Relaxed structures from a DFT study of Zn on Rh's site at the 1/2⟨110⟩ edge dislocation in Rh (Fm-3m)

They can include metastable forms and reference structures, such as a clean host or a free molecule. Learned potentials proposed many of the starting structures, and made any amorphous part.

The defect in the dipole's cell (Rh743Zn), relaxed in PBEsol with the first 500 atoms held:
744
Lattice="41.6992 0 0 0.0692 26.1953 2.3156 0 0 9.2623" pbc="T T T"
Rh 16.78 1.034 0.742
Rh 36.153 1.019 0.745
Rh 14 1.176 0.719
Rh 38.925 1.153 0.724
Rh 0.006 1.285 0.7
Rh 11.214 1.309 0.691
Rh 2.791 1.379 0.671
Rh 5.601 1.407 0.656
Rh 8.422 1.389 0.664
Rh 30.493 7.317 0.715
Rh 33.156 7.396 0.716
Rh 35.806 7.503 0.72
Rh 38.43 7.634 0.739
Rh 25.084 0.738 0.801
Rh 27.861 0.737 0.801
Rh 22.314 0.795 0.788
Rh 30.628 0.792 0.788
Rh 19.55 0.901 0.766
Rh 33.389 0.894 0.767
Rh 14.578 7.658 0.751
Rh 12.017 7.824 0.811
Rh 41.007 7.792 0.788
Rh 1.848 7.905 0.868
Rh 4.384 7.889 0.949
Rh 9.481 7.899 0.9
Rh 6.939 7.875 0.963
Rh 7.033 3.547 1.344
Rh 12.718 3.399 1.441
Rh 1.308 3.503 1.411
Rh 9.903 3.521 1.391
Rh 4.162 3.551 1.354
Rh 23.738 2.932 1.529
Rh 26.478 2.904 1.532
Rh 29.216 2.93 1.529
Rh 20.998 3.008 1.517
Rh 31.953 3.004 1.519
Rh 18.252 3.119 1.499
Rh 34.696 3.109 1.502
Rh 37.447 3.234 1.481
Rh 15.493 3.253 1.474
Rh 40.213 3.371 1.452
Rh 31.776 9.541 1.483
Rh 34.407 9.638 1.492
Rh 37.022 9.764 1.509
Rh 13.395 9.936 1.548
Rh 39.62 9.91 1.537
Rh 34.248 16.243 1.51
Rh 36.844 16.389 1.54
Rh 0.509 10.043 1.577
Rh 3.093 10.103 1.615
Rh 5.663 10.103 1.632
Rh 8.229 10.099 1.623
Rh 10.809 10.058 1.59
Rh 39.457 16.518 1.558
Rh 0.388 16.619 1.567
Rh 10.941 16.633 1.568
Rh 3.026 16.684 1.574
Rh 5.665 16.708 1.577
Rh 8.304 16.691 1.575
Rh 5.607 5.671 1.94
Rh 2.731 5.662 2.002
Rh 8.459 5.662 1.965
Rh 11.401 5.601 2.108
Rh 16.992 5.339 2.244
Rh 35.967 5.327 2.25
Rh 14.24 5.472 2.208
Rh 38.702 5.452 2.223
Rh 41.498 5.583 2.156
Rh 7.062 25.436 2.25
Rh 22.426 5.138 2.272
Rh 25.132 5.09 2.277
Rh 27.836 5.09 2.277
Rh 30.541 5.136 2.273
Rh 19.714 5.225 2.262
Rh 33.25 5.219 2.264
Rh 33.052 11.78 2.257
Rh 35.662 11.901 2.276
Rh 38.263 12.043 2.299
Rh 12.157 12.201 2.336
Rh 40.862 12.181 2.328
Rh 35.438 18.519 2.309
Rh 38.056 18.652 2.33
Rh 1.667 18.846 2.336
Rh 40.704 18.763 2.335
Rh 4.334 18.893 2.336
Rh 7.002 18.897 2.336
Rh 9.669 18.858 2.336
Rh 34.92 25 2.33
Rh 37.693 25.135 2.309
Rh 15.367 25.154 2.306
Rh 12.598 25.284 2.283
Rh 40.458 25.262 2.287
Rh 1.52 25.368 2.266
Rh 4.286 25.429 2.251
Rh 9.834 25.385 2.261
Rh 1.765 12.274 2.36
Rh 4.365 12.309 2.383
Rh 6.959 12.308 2.386
Rh 9.555 12.281 2.368
Rh 29.353 24.784 2.384
Rh 32.139 24.871 2.355
Rh 15.391 1.105 3.046
Rh 37.538 1.086 3.05
Rh 12.607 1.247 3.021
Rh 40.314 1.221 3.028
Rh 1.398 1.339 3
Rh 4.191 1.401 2.976
Rh 7.014 1.404 2.972
Rh 9.82 1.358 2.991
Rh 29.16 7.291 3.031
Rh 31.826 7.352 3.031
Rh 34.484 7.447 3.033
Rh 15.878 7.583 3.05
Rh 37.122 7.566 3.042
Rh 34.305 14.039 3.05
Rh 26.473 0.73 3.118
Rh 20.932 0.843 3.093
Rh 23.698 0.76 3.112
Rh 29.246 0.758 3.112
Rh 32.009 0.839 3.093
Rh 18.166 0.966 3.069
Rh 34.77 0.955 3.071
Rh 13.291 7.742 3.093
Rh 39.725 7.71 3.074
Rh 0.58 7.864 3.14
Rh 36.904 14.182 3.078
Rh 39.507 14.319 3.099
Rh 0.423 14.427 3.116
Rh 10.9 14.44 3.12
Rh 3.044 14.491 3.131
Rh 5.663 14.512 3.139
Rh 8.281 14.496 3.134
Rh 36.52 20.767 3.131
Rh 39.245 20.887 3.111
Rh 0.26 20.987 3.099
Rh 11.084 21.003 3.098
Rh 2.967 21.057 3.092
Rh 5.671 21.086 3.089
Rh 8.376 21.067 3.091
Rh 3.115 7.908 3.229
Rh 10.748 7.88 3.169
Rh 33.753 20.635 3.176
Rh 5.66 7.875 3.282
Rh 8.213 7.888 3.255
Rh 2.727 3.541 3.696
Rh 5.598 3.55 3.658
Rh 8.47 3.543 3.677
Rh 11.318 3.47 3.736
Rh 25.108 2.911 3.847
Rh 27.847 2.91 3.847
Rh 22.369 2.965 3.84
Rh 30.584 2.962 3.841
Rh 19.627 3.06 3.824
Rh 33.324 3.054 3.827
Rh 16.875 3.184 3.803
Rh 36.07 3.17 3.808
Rh 14.108 3.325 3.774
Rh 38.828 3.302 3.783
Rh 41.604 3.441 3.75
Rh 33.093 9.586 3.803
Rh 35.717 9.698 3.815
Rh 38.323 9.835 3.837
Rh 35.545 16.317 3.842
Rh 1.567 23.199 3.843
Rh 9.782 23.215 3.841
Rh 4.304 23.256 3.836
Rh 7.043 23.263 3.835
Rh 12.102 10.006 3.884
Rh 40.914 9.983 3.872
Rh 1.802 10.084 3.913
Rh 4.38 10.106 3.942
Rh 6.945 10.101 3.946
Rh 9.517 10.087 3.924
Rh 38.149 16.457 3.866
Rh 40.77 16.573 3.879
Rh 1.706 16.656 3.886
Rh 4.346 16.701 3.892
Rh 6.985 16.704 3.892
Rh 9.623 16.667 3.887
Rh 32.239 22.713 3.938
Rh 35.018 22.852 3.903
Rh 37.778 22.985 3.877
Rh 12.524 23.124 3.856
Rh 40.526 23.104 3.858
Rh 9.921 5.642 4.338
Rh 4.181 5.672 4.271
Rh 7.027 5.668 4.258
Rh 1.252 5.631 4.398
Rh 15.623 5.404 4.545
Rh 12.839 5.542 4.488
Rh 40.089 5.519 4.515
Rh 23.779 5.109 4.591
Rh 26.484 5.084 4.593
Rh 29.188 5.107 4.591
Rh 21.071 5.178 4.583
Rh 31.895 5.173 4.585
Rh 18.355 5.279 4.57
Rh 34.607 5.27 4.573
Rh 37.33 5.388 4.554
Rh 34.359 11.836 4.581
Rh 36.964 11.971 4.602
Rh 39.562 12.115 4.629
Rh 34.145 18.441 4.602
Rh 36.742 18.589 4.638
Rh 39.378 18.711 4.65
Rh 16.755 25.083 4.633
Rh 36.308 25.068 4.635
Rh 13.981 25.221 4.61
Rh 39.076 25.2 4.614
Rh 0.14 25.319 4.592
Rh 11.216 25.34 4.587
Rh 2.901 25.405 4.573
Rh 5.673 25.44 4.565
Rh 8.449 25.417 4.569
Rh 0.464 12.235 4.659
Rh 10.856 12.248 4.668
Rh 3.066 12.298 4.689
Rh 5.662 12.311 4.703
Rh 8.256 12.3 4.695
Rh 0.334 18.808 4.651
Rh 11.001 18.823 4.651
Rh 3 18.874 4.652
Rh 5.669 18.9 4.652
Rh 8.336 18.883 4.652
Rh 30.748 24.82 4.686
Rh 33.53 24.933 4.658
Rh 0.006 1.285 5.331
Rh 11.214 1.309 5.322
Rh 2.791 1.379 5.302
Rh 5.601 1.407 5.287
Rh 8.422 1.389 5.295
Rh 30.493 7.317 5.347
Rh 33.156 7.396 5.347
Rh 25.084 0.738 5.432
Rh 27.861 0.737 5.432
Rh 22.314 0.795 5.419
Rh 30.628 0.792 5.419
Rh 19.55 0.901 5.397
Rh 33.389 0.894 5.398
Rh 16.78 1.034 5.373
Rh 36.153 1.019 5.376
Rh 14 1.176 5.35
Rh 38.925 1.153 5.355
Rh 35.806 7.503 5.351
Rh 38.43 7.634 5.37
Rh 14.578 7.658 5.382
Rh 12.017 7.824 5.443
Rh 41.007 7.792 5.419
Rh 35.604 14.11 5.38
Rh 38.204 14.253 5.405
Rh 40.813 14.378 5.423
Rh 1.733 14.465 5.44
Rh 9.59 14.474 5.443
Rh 37.885 20.829 5.435
Rh 40.603 20.94 5.42
Rh 1.614 21.026 5.41
Rh 9.729 21.04 5.409
Rh 12.44 20.958 5.419
Rh 4.32 21.077 5.406
Rh 7.023 21.083 5.405
Rh 1.848 7.905 5.5
Rh 9.481 7.899 5.531
Rh 4.354 14.506 5.452
Rh 6.972 14.509 5.454
Rh 35.145 20.702 5.464
Rh 4.384 7.889 5.58
Rh 6.939 7.875 5.594
Rh 1.308 3.503 6.042
Rh 7.033 3.547 5.975
Rh 9.903 3.521 6.022
Rh 4.162 3.551 5.985
Rh 20.998 3.008 6.148
Rh 18.252 3.119 6.13
Rh 34.696 3.109 6.133
Rh 37.447 3.234 6.112
Rh 15.493 3.252 6.105
Rh 12.718 3.399 6.072
Rh 40.213 3.371 6.083
Rh 31.776 9.541 6.114
Rh 34.407 9.638 6.123
Rh 37.022 9.764 6.14
Rh 34.248 16.243 6.141
Rh 5.673 23.266 6.15
Rh 23.738 2.932 6.16
Rh 26.478 2.904 6.163
Rh 29.216 2.93 6.161
Rh 31.953 3.004 6.15
Rh 13.395 9.936 6.179
Rh 39.62 9.91 6.169
Rh 0.509 10.043 6.208
Rh 3.093 10.103 6.246
Rh 10.809 10.058 6.221
Rh 36.844 16.389 6.171
Rh 39.457 16.518 6.189
Rh 0.388 16.619 6.198
Rh 10.941 16.633 6.199
Rh 3.026 16.684 6.205
Rh 5.665 16.708 6.208
Rh 8.304 16.691 6.206
Rh 33.633 22.782 6.235
Rh 36.4 22.92 6.205
Rh 39.153 23.047 6.183
Rh 13.897 23.066 6.181
Rh 0.198 23.155 6.166
Rh 2.935 23.233 6.154
Rh 8.413 23.245 6.153
Rh 11.152 23.174 6.163
Rh 5.663 10.103 6.263
Rh 8.229 10.099 6.254
Rh 2.731 5.662 6.633
Rh 5.607 5.671 6.571
Rh 8.459 5.662 6.597
Rh 11.401 5.601 6.739
Rh 14.24 5.472 6.839
Rh 41.498 5.583 6.787
Rh 22.426 5.138 6.903
Rh 25.132 5.09 6.908
Rh 27.836 5.09 6.908
Rh 30.541 5.136 6.904
Rh 19.714 5.225 6.893
Rh 33.25 5.219 6.895
Rh 16.992 5.339 6.875
Rh 35.967 5.327 6.881
Rh 38.702 5.452 6.854
Rh 33.052 11.78 6.888
Rh 35.662 11.901 6.907
Rh 38.263 12.043 6.93
Rh 35.438 18.519 6.94
Rh 37.693 25.135 6.94
Rh 15.367 25.154 6.937
Rh 12.598 25.284 6.914
Rh 40.458 25.262 6.919
Rh 1.52 25.368 6.897
Rh 4.286 25.429 6.883
Rh 7.062 25.436 6.881
Rh 9.834 25.385 6.892
Rh 12.157 12.201 6.967
Rh 40.862 12.181 6.959
Rh 1.765 12.274 6.991
Rh 4.365 12.309 7.014
Rh 6.959 12.308 7.017
Rh 9.555 12.281 6.999
Rh 38.056 18.652 6.961
Rh 1.667 18.846 6.967
Rh 40.704 18.763 6.967
Rh 4.334 18.893 6.967
Rh 7.002 18.897 6.967
Rh 9.669 18.858 6.967
Rh 29.353 24.784 7.015
Rh 32.139 24.871 6.986
Rh 34.92 25 6.961
Rh 1.398 1.339 7.631
Rh 4.191 1.401 7.607
Rh 7.014 1.404 7.603
Rh 9.82 1.358 7.622
Rh 26.473 0.73 7.749
Rh 20.932 0.843 7.724
Rh 23.698 0.76 7.743
Rh 29.246 0.758 7.742
Rh 32.009 0.839 7.724
Rh 18.166 0.966 7.7
Rh 34.77 0.955 7.702
Rh 15.391 1.105 7.677
Rh 37.538 1.086 7.681
Rh 12.607 1.247 7.652
Rh 40.314 1.221 7.659
Rh 29.16 7.291 7.662
Rh 31.826 7.352 7.662
Rh 34.484 7.447 7.663
Rh 15.878 7.583 7.681
Rh 37.122 7.566 7.673
Rh 13.291 7.742 7.723
Rh 39.725 7.71 7.705
Rh 34.305 14.039 7.682
Rh 36.904 14.182 7.709
Rh 39.507 14.319 7.73
Rh 0.423 14.427 7.747
Rh 39.245 20.887 7.742
Rh 0.26 20.987 7.73
Rh 11.084 21.003 7.729
Rh 2.967 21.057 7.723
Rh 5.671 21.086 7.721
Rh 8.376 21.067 7.722
Rh 0.58 7.864 7.771
Rh 10.748 7.88 7.8
Rh 10.9 14.44 7.751
Rh 3.044 14.491 7.762
Rh 5.663 14.512 7.77
Rh 8.281 14.496 7.765
Rh 33.753 20.635 7.808
Rh 36.52 20.767 7.763
Rh 3.115 7.909 7.86
Rh 5.66 7.875 7.913
Rh 8.213 7.888 7.885
Rh 2.727 3.541 8.327
Rh 5.598 3.55 8.288
Rh 8.47 3.543 8.308
Rh 16.874 3.183 8.434
Rh 36.07 3.17 8.439
Rh 14.108 3.325 8.405
Rh 38.828 3.302 8.414
Rh 41.604 3.441 8.381
Rh 11.318 3.469 8.366
Rh 33.093 9.586 8.434
Rh 35.717 9.698 8.446
Rh 25.108 2.911 8.478
Rh 27.847 2.91 8.478
Rh 22.369 2.965 8.471
Rh 30.584 2.962 8.472
Rh 19.627 3.06 8.455
Rh 33.324 3.054 8.457
Rh 38.323 9.835 8.468
Rh 12.102 10.006 8.515
Rh 40.914 9.983 8.503
Rh 1.802 10.084 8.544
Rh 35.545 16.317 8.473
Rh 38.149 16.457 8.497
Rh 40.77 16.573 8.51
Rh 1.706 16.656 8.517
Rh 4.346 16.701 8.523
Rh 6.985 16.704 8.523
Rh 9.623 16.667 8.518
Rh 35.018 22.852 8.534
Rh 37.778 22.985 8.508
Rh 12.524 23.124 8.487
Rh 40.526 23.104 8.489
Rh 1.567 23.199 8.474
Rh 9.782 23.215 8.472
Rh 4.304 23.256 8.467
Rh 7.043 23.263 8.466
Rh 4.38 10.106 8.573
Rh 6.945 10.101 8.577
Rh 9.517 10.087 8.555
Rh 32.239 22.713 8.569
Rh 4.181 5.672 8.902
Rh 7.027 5.668 8.889
Rh 1.251 5.631 9.029
Rh 9.921 5.642 8.969
Rh 12.839 5.542 9.119
Rh 40.089 5.519 9.145
Rh 23.779 5.109 9.221
Rh 26.484 5.084 9.224
Rh 29.188 5.107 9.222
Rh 21.071 5.178 9.214
Rh 31.895 5.173 9.216
Rh 18.355 5.279 9.201
Rh 34.607 5.27 9.204
Rh 15.623 5.404 9.176
Rh 37.33 5.388 9.185
Rh 34.359 11.836 9.212
Rh 36.964 11.971 9.233
Rh 34.145 18.441 9.233
Rh 13.981 25.221 9.241
Rh 39.076 25.2 9.245
Rh 0.14 25.319 9.223
Rh 11.216 25.34 9.218
Rh 2.901 25.405 9.204
Rh 5.673 25.44 9.196
Rh 8.449 25.417 9.2
Rh 39.562 12.115 9.259
Rh 0.464 12.235 9.29
Rh 10.856 12.248 9.299
Rh 3.066 12.298 9.32
Rh 5.662 12.311 9.334
Rh 8.256 12.3 9.326
Rh 36.742 18.589 9.269
Rh 39.378 18.711 9.28
Rh 0.334 18.808 9.282
Rh 11.001 18.823 9.282
Rh 3 18.874 9.282
Rh 5.669 18.9 9.283
Rh 8.336 18.883 9.282
Rh 30.748 24.82 9.317
Rh 33.53 24.933 9.288
Rh 16.755 25.083 9.264
Rh 36.308 25.068 9.266
Rh 35.604 14.11 10.011
Rh 38.204 14.253 10.035
Rh 1.614 21.026 10.041
Rh 9.729 21.04 10.04
Rh 12.44 20.958 10.05
Rh 4.32 21.078 10.036
Rh 7.023 21.083 10.036
Rh 40.813 14.378 10.054
Rh 1.733 14.465 10.071
Rh 4.354 14.506 10.083
Rh 6.972 14.509 10.085
Rh 9.59 14.474 10.074
Rh 35.145 20.702 10.095
Rh 37.885 20.829 10.066
Rh 40.603 20.94 10.051
Rh 36.4 22.92 10.836
Rh 39.153 23.047 10.813
Rh 13.897 23.066 10.812
Rh 0.198 23.155 10.796
Rh 2.935 23.233 10.785
Rh 8.413 23.245 10.784
Rh 11.152 23.174 10.794
Rh 5.673 23.266 10.781
Rh 33.633 22.782 10.866
Rh 22.492 7.319 0.715
Rh 25.158 7.275 0.715
Rh 27.826 7.275 0.715
Rh 19.831 7.402 0.717
Rh 17.188 7.516 0.725
Rh 23.933 16.073 1.426
Rh 29.076 16.067 1.433
Rh 21.223 9.543 1.484
Rh 23.861 9.481 1.476
Rh 26.498 9.463 1.473
Rh 29.138 9.482 1.477
Rh 18.597 9.649 1.496
Rh 15.987 9.783 1.516
Rh 21.363 16.12 1.471
Rh 31.659 16.115 1.468
Rh 18.78 16.253 1.511
Rh 16.181 16.405 1.541
Rh 13.57 16.535 1.557
Rh 25.233 18.298 2.084
Rh 27.788 18.287 2.092
Rh 22.576 11.696 2.246
Rh 25.193 11.665 2.228
Rh 27.812 11.663 2.228
Rh 30.432 11.698 2.24
Rh 22.694 18.269 2.157
Rh 30.327 18.262 2.17
Rh 20.158 18.365 2.242
Rh 19.96 11.789 2.258
Rh 17.351 11.915 2.278
Rh 14.754 12.064 2.304
Rh 32.866 18.359 2.255
Rh 17.593 18.53 2.304
Rh 14.976 18.67 2.328
Rh 12.331 18.78 2.334
Rh 18.146 25.012 2.329
Rh 23.721 24.787 2.383
Rh 26.542 24.765 2.396
Rh 20.932 24.874 2.356
Rh 23.824 7.292 3.031
Rh 26.492 7.27 3.03
Rh 21.161 7.357 3.031
Rh 18.507 7.456 3.035
Rh 21.312 13.932 3.021
Rh 23.911 13.875 2.991
Rh 26.505 13.861 2.976
Rh 29.101 13.869 2.989
Rh 31.704 13.924 3.018
Rh 18.713 14.048 3.049
Rh 16.117 14.199 3.079
Rh 13.514 14.338 3.101
Rh 16.527 20.783 3.133
Rh 13.799 20.906 3.11
Rh 19.302 20.644 3.185
Rh 22.204 20.534 3.324
Rh 30.873 20.53 3.305
Rh 25.116 20.505 3.419
Rh 27.956 20.498 3.415
Rh 25.228 16.071 3.733
Rh 27.794 16.066 3.735
Rh 22.541 9.514 3.793
Rh 25.18 9.467 3.789
Rh 27.818 9.467 3.79
Rh 30.457 9.507 3.795
Rh 19.908 9.593 3.804
Rh 17.29 9.713 3.82
Rh 14.69 9.858 3.846
Rh 22.653 16.089 3.761
Rh 30.368 16.08 3.763
Rh 20.066 16.178 3.804
Rh 32.954 16.172 3.805
Rh 17.478 16.33 3.841
Rh 14.877 16.474 3.865
Rh 12.257 16.589 3.879
Rh 20.827 22.715 3.941
Rh 18.04 22.863 3.903
Rh 15.275 23.003 3.876
Rh 23.668 22.63 3.998
Rh 26.541 22.622 4.025
Rh 29.409 22.625 3.993
Rh 23.96 18.281 4.432
Rh 26.512 18.297 4.396
Rh 29.061 18.265 4.442
Rh 26.504 11.659 4.541
Rh 29.122 11.675 4.549
Rh 21.425 18.298 4.516
Rh 31.595 18.294 4.531
Rh 21.266 11.74 4.568
Rh 23.886 11.679 4.553
Rh 31.743 11.733 4.564
Rh 18.652 11.848 4.582
Rh 16.051 11.989 4.606
Rh 13.456 12.137 4.635
Rh 18.882 18.448 4.598
Rh 16.289 18.604 4.635
Rh 13.655 18.729 4.648
Rh 22.326 24.822 4.687
Rh 25.128 24.769 4.708
Rh 27.952 24.767 4.708
Rh 19.539 24.94 4.656
Rh 22.492 7.32 5.345
Rh 25.158 7.276 5.346
Rh 27.825 7.276 5.346
Rh 19.831 7.403 5.348
Rh 22.612 13.899 5.321
Rh 25.21 13.864 5.298
Rh 27.802 13.861 5.297
Rh 30.402 13.889 5.317
Rh 33.005 13.975 5.35
Rh 17.189 7.518 5.356
Rh 20.012 13.983 5.353
Rh 17.416 14.124 5.382
Rh 14.818 14.271 5.406
Rh 12.209 14.395 5.426
Rh 15.16 20.847 5.435
Rh 32.338 20.574 5.54
Rh 17.906 20.714 5.468
Rh 20.735 20.577 5.558
Rh 23.676 20.515 5.704
Rh 26.534 20.499 5.742
Rh 29.399 20.505 5.693
Rh 26.504 16.068 6.043
Rh 21.224 9.543 6.114
Rh 23.859 9.481 6.107
Rh 26.496 9.468 6.106
Rh 29.137 9.482 6.108
Rh 18.6 9.655 6.129
Rh 15.988 9.783 6.147
Rh 21.369 16.126 6.098
Rh 23.939 16.076 6.057
Rh 29.078 16.066 6.059
Rh 31.66 16.115 6.099
Rh 18.782 16.249 6.136
Rh 16.182 16.405 6.167
Rh 13.57 16.535 6.189
Rh 19.429 22.787 6.235
Rh 16.656 22.935 6.204
Rh 25.104 22.624 6.333
Rh 27.975 22.619 6.331
Rh 22.237 22.66 6.283
Rh 30.834 22.655 6.278
Rh 25.231 18.287 6.725
Rh 27.788 18.282 6.727
Rh 22.695 18.286 6.782
Rh 30.327 18.262 6.8
Rh 22.575 11.702 6.874
Rh 25.196 11.66 6.86
Rh 27.813 11.663 6.86
Rh 30.433 11.699 6.871
Rh 19.958 11.785 6.889
Rh 17.35 11.916 6.91
Rh 14.754 12.064 6.936
Rh 20.161 18.357 6.883
Rh 32.865 18.36 6.886
Rh 17.594 18.529 6.936
Rh 14.977 18.67 6.958
Rh 12.331 18.78 6.966
Rh 23.723 24.788 7.016
Rh 26.54 24.763 7.026
Rh 20.932 24.875 6.987
Rh 18.147 25.011 6.96
Rh 21.313 13.925 7.649
Rh 23.91 13.871 7.62
Rh 26.503 13.863 7.607
Rh 29.101 13.868 7.619
Rh 31.703 13.926 7.65
Rh 23.824 7.292 7.661
Rh 26.492 7.27 7.661
Rh 21.161 7.356 7.662
Rh 18.507 7.456 7.666
Rh 18.717 14.052 7.681
Rh 16.118 14.198 7.71
Rh 13.515 14.339 7.733
Rh 13.799 20.905 7.742
Rh 19.304 20.641 7.814
Rh 16.528 20.783 7.764
Rh 30.873 20.53 7.935
Rh 22.219 20.534 7.963
Rh 25.118 20.504 8.048
Rh 27.957 20.498 8.045
Rh 22.541 9.511 8.427
Rh 25.179 9.466 8.422
Rh 27.818 9.467 8.422
Rh 30.457 9.507 8.426
Rh 19.908 9.59 8.436
Zn 22.65 16.076 8.391
Rh 25.212 16.072 8.366
Rh 27.788 16.066 8.367
Rh 30.357 16.08 8.393
Rh 20.083 16.18 8.436
Rh 32.952 16.172 8.436
Rh 17.289 9.712 8.452
Rh 14.689 9.858 8.477
Rh 17.484 16.33 8.471
Rh 14.888 16.473 8.496
Rh 12.259 16.589 8.51
Rh 18.04 22.863 8.534
Rh 15.275 23.003 8.507
Rh 23.671 22.632 8.631
Rh 29.409 22.625 8.624
Rh 20.826 22.715 8.569
Rh 26.541 22.623 8.655
Rh 26.51 18.297 9.028
Rh 23.952 18.287 9.059
Rh 29.06 18.267 9.074
Rh 21.267 11.737 9.196
Rh 23.884 11.677 9.18
Rh 26.501 11.66 9.173
Rh 29.121 11.676 9.18
Rh 31.743 11.734 9.195
Rh 18.655 11.848 9.214
Rh 16.052 11.989 9.237
Rh 21.437 18.303 9.152
Rh 31.594 18.292 9.161
Rh 18.883 18.446 9.228
Rh 13.456 12.137 9.267
Rh 16.29 18.605 9.267
Rh 13.658 18.727 9.279
Rh 22.326 24.822 9.318
Rh 25.129 24.77 9.34
Rh 27.952 24.768 9.339
Rh 19.54 24.939 9.288
Rh 25.203 13.869 9.923
Rh 27.8 13.864 9.926
Rh 30.401 13.889 9.949
Rh 22.611 13.881 9.958
Rh 20.017 13.986 9.977
Rh 33.005 13.975 9.981
Rh 17.417 14.125 10.011
Rh 14.818 14.271 10.038
Rh 12.209 14.395 10.057
Rh 17.907 20.715 10.1
Rh 15.161 20.847 10.067
Rh 20.722 20.581 10.182
Rh 32.337 20.573 10.171
Rh 23.68 20.516 10.342
Rh 29.399 20.505 10.324
Rh 26.533 20.502 10.371
Rh 26.501 16.074 10.68
Rh 16.656 22.935 10.835
Rh 22.238 22.656 10.914
Rh 30.833 22.655 10.909
Rh 19.434 22.785 10.867
Rh 25.108 22.627 10.967
Rh 27.975 22.62 10.963
